Relaxed structures: I4/mcm Ba3SiO5(110) on Cmcm Ta3N5(001)

1 cell of Ba3SiO5(110) on 3 of Ta3N5(001), with [1-1-1] along [310]; the film is strained by +3.4% and −0.1% in the plane and −1.6% along its normal. The learned potential PET-MAD placed the film on the substrate, for up to three pairs of terminations. DFT then relaxed up to 6 Å on each side of the interface, with the rest of the substrate held and the rest of the film rigid, and the same atoms of each slab alone.

The interface (24 Ba, 75 N, 40 O, 8 Si and 45 Ta atoms), relaxed in r2SCAN+rVV10:
192
Lattice="5.811 5.1202 0 -5.811 5.1202 0 0 0 60.48" pbc="T T F"
N -1.94 2.02 7.458
N 1.934 2.02 7.458
N -0.003 7.14 7.458
Ta -0.003 1.461 7.724
Ta -1.94 6.581 7.724
Ta 1.934 6.581 7.724
N -1.939 4.817 8.18
N 1.935 4.817 8.18
N -0.002 9.937 8.18
Ta -1.938 3.241 9.283
Ta 1.936 3.241 9.283
Ta -0.001 8.361 9.283
N -0.001 2.507 9.393
N -1.938 7.627 9.393
N 1.936 7.627 9.393
N -1.935 4.658 10.791
N 1.939 4.658 10.791
N 0.002 9.778 10.791
N -1.938 1.987 11.195
N 1.937 1.987 11.195
N -0.001 7.107 11.195
Ta 0.002 1.381 11.392
Ta -1.935 6.501 11.392
Ta 1.939 6.501 11.392
Ta -1.937 3.752 12.605
Ta 1.937 3.752 12.605
Ta 0 8.872 12.605
N 0 3.158 12.745
N -1.937 8.278 12.745
N 1.937 8.278 12.745
N 0 0.482 13.212
N -1.937 5.602 13.212
N 1.937 5.602 13.212
Ta 0 2.016 14.556
N -1.937 2.694 14.556
N 1.937 2.694 14.556
Ta -1.937 7.136 14.556
Ta 1.937 7.136 14.556
N 0 7.814 14.556
N 0 0.482 15.9
N -1.937 5.602 15.9
N 1.937 5.602 15.9
N 0 3.158 16.368
N -1.937 8.278 16.368
N 1.937 8.278 16.368
Ta -1.937 3.752 16.508
Ta 1.937 3.752 16.508
Ta 0 8.872 16.508
Ta 0 1.369 17.741
Ta -1.937 6.489 17.741
Ta 1.937 6.489 17.741
N -1.937 1.963 17.881
N 1.937 1.963 17.881
N 0 7.083 17.881
N -1.937 4.639 18.348
N 1.937 4.639 18.348
N 0 9.759 18.348
N 0 2.426 19.692
Ta -1.937 3.104 19.692
Ta 1.937 3.104 19.692
N -1.937 7.547 19.692
N 1.937 7.547 19.692
Ta 0 8.224 19.692
N -1.937 4.639 21.036
N 1.937 4.639 21.036
N 0 9.759 21.036
N -1.937 1.963 21.504
N 1.937 1.963 21.504
N 0 7.083 21.504
Ta 0 1.369 21.644
Ta -1.937 6.489 21.644
Ta 1.937 6.489 21.644
Ta -1.937 3.752 22.877
Ta 1.937 3.752 22.877
Ta 0 8.872 22.877
N 0 3.158 23.017
N -1.937 8.278 23.017
N 1.937 8.278 23.017
N 0 0.482 23.484
N -1.937 5.602 23.484
N 1.937 5.602 23.484
Ta 0 2.016 24.828
N -1.937 2.694 24.828
N 1.937 2.694 24.828
Ta -1.937 7.136 24.828
Ta 1.937 7.136 24.828
N 0 7.814 24.828
N 0 0.482 26.172
N -1.937 5.602 26.172
N 1.937 5.602 26.172
N 0 3.158 26.64
N -1.937 8.278 26.64
N 1.937 8.278 26.64
Ta -1.937 3.752 26.78
Ta 1.937 3.752 26.78
Ta 0 8.872 26.78
Ta 1.953 6.592 27.92
Ta -0.004 1.382 28.007
N -1.908 1.94 28.044
Ta -1.943 6.476 28.013
N -0.035 7.075 28.054
N 1.945 2.026 28.166
N -1.907 4.608 28.631
N -0.029 9.751 28.656
N 1.941 4.771 28.816
N 1.936 7.737 29.716
Ta 0.015 8.176 29.944
N -0.052 2.279 29.98
Ta -1.935 3.095 30.023
N -1.873 7.294 30.022
Ta 1.947 2.595 30.311
Ta 1.963 5.579 30.682
N 0.311 6.395 31.327
N 3.598 6.424 31.316
Ta -0.19 0.901 31.593
N -1.851 4.206 31.585
N -3.946 6.264 31.584
N -0.198 9.246 31.573
N 2.041 3.958 31.663
Ta -1.598 6.097 31.695
Ba 1.94 8.236 33.034
O -0.465 1.218 33.421
O -1.606 6.861 33.399
Ba 3.69 4.411 33.741
Ba 1.786 1.764 34.332
O 1.158 4.282 34.999
O -2.965 4.469 35.002
Ba -0.781 6.155 36.097
O 0.917 8.13 36.215
Ba -1.059 2.411 36.332
Si -3.89 4.292 36.347
O 2.995 2.997 36.425
Si 2.002 4.319 36.394
O 3.016 5.607 36.426
O -4.82 5.635 36.553
O -2.812 4.127 37.572
O 0.905 4.325 37.6
Ba -0.917 9.382 38.043
O -0.915 6.797 38.722
O -0.946 1.78 38.762
Ba -3.813 6.846 38.827
Ba 1.951 6.845 38.843
Ba -0.937 4.298 39.487
O -4.847 4.291 40.009
O 2.975 4.302 40.01
Ba -0.945 1.036 41.316
O -2.853 2.99 41.316
O 0.982 2.982 41.315
Si -3.849 4.299 41.317
Si 1.975 4.296 41.316
O -2.857 5.616 41.316
O 0.981 5.606 41.311
Ba -0.933 7.558 41.316
O -4.842 4.289 42.627
O 2.968 4.306 42.627
Ba -0.938 4.298 43.145
O -0.94 1.737 43.84
Ba 1.966 1.739 43.837
O -0.94 6.857 43.84
Ba 1.966 6.859 43.841
Ba 4.874 4.297 44.535
O -2.836 4.302 45.058
O 0.964 4.291 45.057
Ba -0.933 2.438 46.364
O 2.958 2.99 46.364
Si -3.836 4.296 46.364
Si 1.962 4.299 46.365
O -4.83 5.606 46.359
O 2.954 5.616 46.364
Ba -0.945 6.156 46.364
O 0.982 8.102 46.363
O -2.843 4.306 47.675
O 0.969 4.289 47.675
Ba 4.871 4.299 48.22
Ba 1.969 6.864 48.947
O -0.945 1.662 48.981
Ba 1.967 1.739 48.95
O -0.944 6.934 48.98
Ba -0.935 4.3 49.527
O -4.658 4.297 50.086
O 2.782 4.296 50.087
Ba -0.942 0.916 51.523
O -2.658 3.031 51.516
O 0.779 3.028 51.515
Si -3.76 4.297 51.483
Si 1.881 4.294 51.484
O -2.656 5.562 51.517
O 0.78 5.56 51.518
Ba -0.941 7.674 51.521
O -4.876 4.3 52.641
O 2.998 4.29 52.64
Ba -0.941 4.294 53.009

The strained slab of I4/mcm Ba3SiO5(110) alone (24 Ba, 40 O and 8 Si atoms), relaxed in r2SCAN+rVV10:
72
Lattice="5.811 5.1202 0 -5.811 5.1202 0 0 0 33.6" pbc="T T F"
O -1.357 1.43 7.229
O -1.362 7.136 7.228
Ba 2.097 6.815 7.377
Ba -3.719 6.873 7.377
Ba -0.824 9.402 7.868
O -3.35 4.283 8.135
O 1.356 4.285 8.212
Ba -0.913 2.459 9.587
Ba -0.915 6.109 9.586
Si -3.935 4.284 9.659
Si 2.061 4.285 9.688
O 3.024 2.962 9.826
O -4.892 5.613 9.823
O 3.023 5.609 9.825
O 0.917 8.076 9.822
O -2.719 4.283 10.752
O 0.893 4.285 10.839
Ba -0.938 9.405 11.521
O -0.959 1.775 12.173
O -0.96 6.796 12.173
Ba 1.983 6.836 12.183
Ba -3.828 6.856 12.185
Ba -0.931 4.287 12.866
O -4.841 4.28 13.388
O 2.98 4.291 13.389
Ba -0.94 1.025 14.695
O -2.848 2.979 14.695
O 0.987 2.971 14.694
Si -3.844 4.288 14.696
Si 1.98 4.285 14.695
O -2.852 5.605 14.695
O 0.986 5.595 14.69
Ba -0.928 7.547 14.695
O -4.837 4.278 16.006
O 2.973 4.295 16.006
Ba -0.933 4.287 16.524
O -0.934 1.726 17.219
Ba -3.839 6.849 17.216
O -0.935 6.846 17.219
Ba 1.972 6.848 17.22
Ba -0.931 9.407 17.914
O -2.831 4.291 18.437
O 0.97 4.28 18.436
Ba -0.928 2.427 19.744
O 2.963 2.979 19.743
Si -3.831 4.285 19.743
Si 1.967 4.288 19.744
O -4.825 5.595 19.738
O 2.959 5.605 19.744
Ba -0.94 6.145 19.744
O 0.987 8.091 19.742
O -2.838 4.295 21.054
O 0.974 4.278 21.055
Ba -0.935 9.408 21.599
Ba -3.839 6.849 22.329
Ba 1.975 6.853 22.326
O -0.94 1.651 22.36
O -0.939 6.923 22.359
Ba -0.929 4.289 22.907
O -4.652 4.286 23.465
O 2.787 4.285 23.467
Ba -0.937 0.905 24.902
O -2.653 3.02 24.895
O 0.784 3.017 24.894
Si -3.754 4.286 24.863
Si 1.886 4.283 24.863
O 0.785 5.549 24.897
O -2.651 5.551 24.896
Ba -0.936 7.663 24.9
O 3.004 4.279 26.019
O 0.94 9.409 26.02
Ba -0.936 4.283 26.388

The interface (24 Ba, 75 N, 40 O, 8 Si and 45 Ta atoms), relaxed in r2SCAN+rVV10:
192
Lattice="5.811 5.1202 0 -5.811 5.1202 0 0 0 60.48" pbc="T T F"
N -1.94 2.02 7.738
N 1.934 2.02 7.738
N -0.003 7.14 7.738
Ta -0.003 1.461 8.004
Ta -1.94 6.581 8.004
Ta 1.934 6.581 8.004
N -1.939 4.817 8.46
N 1.935 4.817 8.46
N -0.002 9.937 8.46
Ta -1.938 3.241 9.563
Ta 1.936 3.241 9.563
Ta -0.001 8.361 9.563
N -0.001 2.507 9.673
N -1.938 7.627 9.673
N 1.936 7.627 9.673
N -1.935 4.658 11.071
N 1.939 4.658 11.071
N 0.002 9.778 11.071
N -1.938 1.987 11.475
N 1.937 1.987 11.475
N -0.001 7.107 11.475
Ta 0.002 1.381 11.673
Ta -1.935 6.501 11.673
Ta 1.939 6.501 11.673
Ta -1.937 3.752 12.885
Ta 1.937 3.752 12.885
Ta 0 8.872 12.885
N 0 3.158 13.025
N -1.937 8.278 13.025
N 1.937 8.278 13.025
N 0 0.482 13.493
N -1.937 5.602 13.493
N 1.937 5.602 13.493
Ta 0 2.016 14.836
N -1.937 2.694 14.836
N 1.937 2.694 14.836
Ta -1.937 7.136 14.836
Ta 1.937 7.136 14.836
N 0 7.814 14.836
N 0 0.482 16.18
N -1.937 5.602 16.18
N 1.937 5.602 16.18
N 0 3.158 16.648
N -1.937 8.278 16.648
N 1.937 8.278 16.648
Ta -1.937 3.752 16.788
Ta 1.937 3.752 16.788
Ta 0 8.872 16.788
Ta 0 1.369 18.021
Ta -1.937 6.489 18.021
Ta 1.937 6.489 18.021
N -1.937 1.963 18.161
N 1.937 1.963 18.161
N 0 7.083 18.161
N -1.937 4.639 18.629
N 1.937 4.639 18.629
N 0 9.759 18.629
N 0 2.426 19.972
Ta -1.937 3.104 19.972
Ta 1.937 3.104 19.972
N -1.937 7.547 19.972
N 1.937 7.547 19.972
Ta 0 8.224 19.972
N -1.937 4.639 21.316
N 1.937 4.639 21.316
N 0 9.759 21.316
N -1.937 1.963 21.784
N 1.937 1.963 21.784
N 0 7.083 21.784
Ta 0 1.369 21.924
Ta -1.937 6.489 21.924
Ta 1.937 6.489 21.924
Ta -1.937 3.752 23.157
Ta 1.937 3.752 23.157
Ta 0 8.872 23.157
N 0 3.158 23.297
N -1.937 8.278 23.297
N 1.937 8.278 23.297
N 0 0.482 23.765
N -1.937 5.602 23.765
N 1.937 5.602 23.765
Ta 0 2.016 25.109
N -1.937 2.694 25.109
N 1.937 2.694 25.109
Ta -1.937 7.136 25.109
Ta 1.937 7.136 25.109
N 0 7.814 25.109
N 0 0.482 26.452
N -1.937 5.602 26.452
N 1.937 5.602 26.452
N 0 3.158 26.92
N -1.937 8.278 26.92
N 1.937 8.278 26.92
Ta -1.937 3.752 27.06
Ta 1.937 3.752 27.06
Ta 0 8.872 27.06
Ta 0 1.473 28.208
N -1.972 1.948 28.339
N 1.972 1.948 28.339
Ta -1.929 6.487 28.289
Ta 1.929 6.486 28.289
N 0 7.15 28.454
N -1.973 4.616 28.906
N 1.973 4.616 28.906
N 0 9.903 29.113
N 0 2.622 30.012
Ta -1.94 3.081 30.253
Ta 1.94 3.08 30.254
N -1.994 7.321 30.305
N 1.994 7.32 30.306
Ta 0 7.715 30.627
Ta 0.001 0.458 30.98
N -4.143 6.426 31.628
N 4.145 6.424 31.63
N -2.052 4.225 31.814
N 2.051 4.226 31.814
N -0.002 6.289 31.905
Ta -2.177 6.095 31.971
Ta 2.18 6.096 31.971
N 0.002 9.098 31.958
Ba 0 2.974 33.164
O -2.184 6.784 33.783
O 2.182 6.785 33.783
Ba -0.001 9.119 34.828
O -1.817 3.26 35.206
O 1.816 3.26 35.206
Si -3.037 7.063 35.203
Si 3.035 7.064 35.204
Ba -0.001 5.424 35.311
O -3.988 5.779 35.479
O 3.986 5.779 35.479
O -1.808 7.214 36.284
O 1.806 7.214 36.284
Ba -0.001 1.993 37
O -0.002 4.676 37.636
Ba -2.977 4.527 37.669
Ba 2.976 4.526 37.67
O -0.003 9.634 37.7
Ba -0.001 7.191 38.386
O -1.899 2.032 38.895
O 1.901 2.021 38.894
Ba 0.004 0.167 40.202
Ba -0.008 3.885 40.202
O -1.916 5.84 40.201
O 1.918 5.831 40.2
Si -2.912 7.149 40.202
Si 2.912 7.146 40.201
O -1.921 8.465 40.202
O 1.917 8.456 40.196
O -1.907 2.035 41.512
O 1.906 2.019 41.513
Ba -0.001 7.147 42.03
Ba -2.908 4.588 42.726
O -0.003 4.586 42.725
Ba 2.903 4.589 42.722
O -0.003 9.706 42.725
Ba 0 2.027 43.42
O 1.901 7.141 43.942
O -1.899 7.152 43.943
O -1.921 3.345 45.25
O 1.917 3.336 45.244
Ba 0.004 5.287 45.25
O -3.893 5.831 45.248
O 3.895 5.84 45.249
Si -2.899 7.146 45.249
Si 2.899 7.149 45.25
Ba -0.008 9.005 45.25
O 1.905 7.139 46.561
O -1.907 7.156 46.56
Ba -0.001 2.027 47.078
Ba -2.908 4.589 47.77
O -0.003 4.586 47.773
Ba 2.903 4.588 47.774
O -0.003 9.706 47.773
Ba -0.012 7.146 48.427
O 1.821 2.023 49.111
O -1.796 2.024 49.173
O -1.864 5.821 50.146
O 1.856 5.818 50.144
O -1.865 8.47 50.144
O 1.854 8.47 50.143
Si -2.83 7.145 50.272
Si 2.82 7.144 50.29
Ba 0.021 0.192 50.376
Ba 0.02 3.858 50.378
O 2.257 2.027 51.738
O 3.435 7.144 51.801
Ba 0.127 7.146 52.099
Ba -2.768 4.617 52.59
Ba 3.04 4.555 52.59
O -0.43 4.882 52.738
O -0.43 9.408 52.738

The strained slab of I4/mcm Ba3SiO5(110) alone (24 Ba, 40 O and 8 Si atoms), relaxed in r2SCAN+rVV10:
72
Lattice="5.811 5.1202 0 -5.811 5.1202 0 0 0 33.6" pbc="T T F"
Ba -0.002 2.01 7.213
O -1.871 7.128 7.589
O 1.866 7.133 7.589
O -1.729 3.274 8.726
O 1.725 3.274 8.723
Ba -0.001 5.385 8.718
O -4.088 5.864 8.723
O 4.083 5.866 8.719
Si -2.987 7.128 8.749
Si 2.982 7.13 8.749
Ba -0.005 8.874 8.716
O -2.084 7.128 10.144
O 2.082 7.126 10.146
Ba -0.001 2.009 10.689
O -0.004 4.649 11.247
O -0.006 9.609 11.245
Ba -2.907 4.569 11.27
Ba 2.905 4.57 11.274
Ba -0.002 7.129 12.013
O -1.9 2.014 12.552
O 1.9 2.003 12.551
Ba 0.003 0.15 13.859
Ba -0.009 3.868 13.859
O -1.917 5.823 13.858
O 1.918 5.814 13.857
Si -2.913 7.131 13.859
Si 2.911 7.128 13.858
O -1.921 8.448 13.859
O 1.917 8.439 13.853
O -1.907 2.018 15.169
O 1.905 2.001 15.17
Ba -0.002 7.13 15.687
Ba -2.909 4.571 16.383
O -0.004 4.569 16.382
Ba 2.902 4.572 16.379
O -0.004 9.689 16.382
Ba -0.001 2.009 17.077
O -1.9 7.134 17.6
O 1.9 7.123 17.599
O -1.921 3.328 18.907
O 1.917 3.318 18.901
Ba 0.003 5.27 18.907
O -3.893 5.814 18.905
O 3.894 5.823 18.907
Si -2.9 7.128 18.906
Si 2.898 7.131 18.907
Ba -0.009 8.988 18.907
O -1.907 7.138 20.217
O 1.905 7.121 20.218
Ba -0.002 2.01 20.735
Ba -2.909 4.572 21.427
O -0.004 4.569 21.43
Ba 2.902 4.571 21.431
O -0.004 9.689 21.43
Ba -0.012 7.129 22.084
O -1.796 2.006 22.831
O 1.821 2.006 22.768
O -1.865 5.803 23.803
O 1.855 5.8 23.801
O -1.866 8.452 23.801
O 1.854 8.453 23.8
Si -2.831 7.127 23.929
Si 2.819 7.127 23.947
Ba 0.021 0.174 24.033
Ba 0.02 3.841 24.035
O 2.256 2.01 25.395
O 3.434 7.127 25.458
Ba 0.126 7.128 25.756
Ba 3.04 4.537 26.247
Ba -2.769 4.6 26.247
O -0.431 4.865 26.395
O -0.431 9.391 26.395

The interface (24 Ba, 75 N, 40 O, 8 Si and 45 Ta atoms), relaxed in r2SCAN+rVV10:
192
Lattice="5.811 5.1202 0 -5.811 5.1202 0 0 0 60.48" pbc="T T F"
N -1.94 2.02 7.623
N 1.934 2.02 7.623
N -0.003 7.14 7.623
Ta -0.003 1.461 7.889
Ta -1.94 6.581 7.889
Ta 1.934 6.581 7.889
N -1.939 4.817 8.346
N 1.935 4.817 8.346
N -0.002 9.937 8.346
Ta -1.938 3.241 9.449
Ta 1.936 3.241 9.449
Ta -0.001 8.361 9.449
N -0.001 2.507 9.559
N -1.938 7.627 9.559
N 1.936 7.627 9.559
N -1.935 4.658 10.957
N 1.939 4.658 10.957
N 0.002 9.778 10.957
N -1.938 1.987 11.36
N 1.937 1.987 11.36
N -0.001 7.107 11.36
Ta 0.002 1.381 11.558
Ta -1.935 6.501 11.558
Ta 1.939 6.501 11.558
Ta -1.937 3.752 12.771
Ta 1.937 3.752 12.771
Ta 0 8.872 12.771
N 0 3.158 12.911
N -1.937 8.278 12.911
N 1.937 8.278 12.911
N 0 0.482 13.378
N -1.937 5.602 13.378
N 1.937 5.602 13.378
Ta 0 2.016 14.722
N -1.937 2.694 14.722
N 1.937 2.694 14.722
Ta -1.937 7.136 14.722
Ta 1.937 7.136 14.722
N 0 7.814 14.722
N 0 0.482 16.066
N -1.937 5.602 16.066
N 1.937 5.602 16.066
N 0 3.158 16.533
N -1.937 8.278 16.533
N 1.937 8.278 16.533
Ta -1.937 3.752 16.673
Ta 1.937 3.752 16.673
Ta 0 8.872 16.673
Ta 0 1.369 17.907
Ta -1.937 6.489 17.907
Ta 1.937 6.489 17.907
N -1.937 1.963 18.047
N 1.937 1.963 18.047
N 0 7.083 18.047
N -1.937 4.639 18.514
N 1.937 4.639 18.514
N 0 9.759 18.514
N 0 2.426 19.858
Ta -1.937 3.104 19.858
Ta 1.937 3.104 19.858
N -1.937 7.547 19.858
N 1.937 7.547 19.858
Ta 0 8.224 19.858
N -1.937 4.639 21.202
N 1.937 4.639 21.202
N 0 9.759 21.202
N -1.937 1.963 21.669
N 1.937 1.963 21.669
N 0 7.083 21.669
Ta 0 1.369 21.809
Ta -1.937 6.489 21.809
Ta 1.937 6.489 21.809
Ta -1.937 3.752 23.043
Ta 1.937 3.752 23.043
Ta 0 8.872 23.043
N 0 3.158 23.183
N -1.937 8.278 23.183
N 1.937 8.278 23.183
N 0 0.482 23.65
N -1.937 5.602 23.65
N 1.937 5.602 23.65
Ta 0 2.016 24.994
N -1.937 2.694 24.994
N 1.937 2.694 24.994
Ta -1.937 7.136 24.994
Ta 1.937 7.136 24.994
N 0 7.814 24.994
N 0 0.482 26.338
N -1.937 5.602 26.338
N 1.937 5.602 26.338
N 0 3.158 26.805
N -1.937 8.278 26.805
N 1.937 8.278 26.805
Ta -1.937 3.752 26.945
Ta 1.937 3.752 26.945
Ta 0 8.872 26.945
Ta -0.031 1.361 28.151
Ta -1.936 6.517 28.157
Ta 1.97 6.481 28.151
N -1.936 1.976 28.301
N 1.925 1.958 28.325
N 0.014 7.078 28.325
N 1.923 4.637 28.768
N -1.936 4.67 28.799
N 0.015 9.757 28.768
N -0.076 2.48 30.142
N -1.935 7.579 30.118
N 2.016 7.603 30.143
Ta 1.949 3.062 30.157
Ta -1.935 3.296 30.24
Ta -0.008 8.184 30.156
N 2.074 4.573 31.46
N -0.135 9.693 31.461
N -1.932 4.655 31.692
Ta -0.096 1.254 31.815
N 1.846 1.796 31.805
Ta 2.036 6.375 31.815
N 0.095 6.918 31.808
Ta -1.933 6.532 32.007
N -1.935 1.979 32.1
Ba -4.184 4.01 33.281
Ba 0.327 4.005 33.286
O -1.935 6.838 33.818
O 0.115 1.095 33.925
O 1.832 6.217 33.924
Ba 3.88 4.174 35.031
Si 0.911 1.249 35.398
Si 1.038 6.375 35.396
O 1.605 2.704 35.506
O 0.336 7.826 35.501
Ba -1.926 3.034 35.573
O -3.859 5.138 35.609
O 0.002 5.14 35.61
O -0.297 1.121 36.491
O 2.247 6.256 36.49
Ba -1.929 6.382 36.964
O -1.92 3.702 37.829
O 3.882 3.741 37.752
Ba 1.031 3.822 37.891
Ba 0.918 8.94 37.886
Ba 3.883 6.274 38.52
O -3.827 6.27 39.042
O -0.027 6.281 39.041
Si 0.984 1.156 40.348
O -0.01 2.47 40.347
Ba -1.936 4.416 40.349
O 1.962 4.956 40.349
Si 0.971 6.273 40.349
O 1.967 7.582 40.349
Ba -1.924 8.134 40.349
O -0.01 10.086 40.344
O -3.834 6.266 41.659
O -0.022 6.283 41.66
Ba 3.882 6.274 42.177
O -1.931 3.715 42.873
Ba 0.975 3.712 42.87
O 3.88 3.715 42.873
Ba 0.975 8.834 42.874
Ba -1.928 6.274 43.568
O -0.027 1.161 44.089
O 1.984 6.27 44.09
Si 0.971 1.153 45.397
O 1.967 2.461 45.397
Ba -1.924 3.014 45.397
Ba 3.875 4.416 45.397
O -3.849 4.956 45.397
O -0.01 4.966 45.392
Si 0.984 6.276 45.396
O -0.01 7.59 45.395
O -0.022 1.163 46.708
O 1.976 6.266 46.707
Ba -1.929 6.274 47.225
O -1.987 3.787 47.912
Ba 1.034 8.858 47.89
Ba 0.937 3.741 47.958
O 3.966 3.66 47.998
Ba 3.915 6.327 48.601
O -3.92 6.205 49.161
O -0.039 6.295 49.21
O -0.091 2.63 50.253
O 2.09 4.922 50.332
Si 1.071 6.236 50.42
O 2.106 7.515 50.353
Ba -1.751 8.156 50.427
Si 0.892 1.312 50.454
Ba -2.134 4.513 50.632
O 5.627 5.187 50.638
O -3.913 6.707 51.712
O 0.255 6.126 51.82
Ba 3.703 6.344 52.35
Ba 0.799 3.76 52.68
O -1.476 3.276 52.865

The strained slab of I4/mcm Ba3SiO5(110) alone (24 Ba, 40 O and 8 Si atoms), relaxed in r2SCAN+rVV10:
72
Lattice="5.811 5.1202 0 -5.811 5.1202 0 0 0 33.6" pbc="T T F"
O 3.886 3.546 6.87
Ba 1.531 3.599 7.025
Ba 0.431 8.72 7.027
O 0.256 1.227 7.743
O 1.705 6.346 7.744
Si 1.019 1.139 9.19
Ba -1.925 3.059 9.183
Si 0.941 6.26 9.191
Ba 3.885 4.444 9.319
O -3.895 4.888 9.293
O 0.045 4.888 9.295
O 1.977 2.457 9.405
O -0.017 7.577 9.405
O -0.149 1.143 10.363
O 2.109 6.263 10.364
Ba -1.926 6.259 10.901
O -1.928 3.632 11.622
Ba 0.971 3.675 11.726
O 3.882 3.709 11.738
Ba 0.99 8.794 11.724
Ba 3.886 6.244 12.389
O -3.825 6.239 12.912
O -0.024 6.25 12.911
Si 0.986 1.125 14.218
O -0.007 2.44 14.217
Ba -1.933 4.386 14.219
O 1.965 4.926 14.219
Si 0.973 6.242 14.219
O 1.969 7.551 14.218
Ba -1.922 8.104 14.219
O -0.008 10.055 14.213
O -3.832 6.236 15.529
O -0.02 6.252 15.53
Ba 3.884 6.244 16.047
O -1.928 3.685 16.742
Ba 0.978 3.682 16.739
O 3.882 3.685 16.742
Ba 0.978 8.803 16.743
Ba -1.925 6.244 17.437
O -0.024 1.13 17.959
O 1.986 6.239 17.96
Si 0.973 1.122 19.267
O 1.969 2.431 19.266
Ba -1.922 2.984 19.267
Ba 3.878 4.386 19.267
O -3.846 4.926 19.267
O -0.008 4.935 19.261
Si 0.986 6.245 19.266
O -0.007 7.56 19.265
O -0.02 1.132 20.578
O 1.979 6.236 20.577
Ba -1.927 6.244 21.095
Ba 0.939 3.71 21.827
O -1.984 3.757 21.782
Ba 1.036 8.827 21.759
O 3.969 3.63 21.867
Ba 3.918 6.297 22.47
O -3.917 6.175 23.03
O -0.037 6.264 23.08
O -0.088 2.599 24.122
O 2.093 4.892 24.201
O 2.108 7.485 24.223
Si 0.894 1.282 24.324
Si 1.074 6.205 24.29
Ba -1.748 8.126 24.297
Ba -2.132 4.482 24.501
O 5.629 5.156 24.508
O -3.911 6.676 25.581
O 0.258 6.096 25.689
Ba 3.705 6.313 26.219
Ba 0.802 3.729 26.549
O -1.474 3.246 26.735
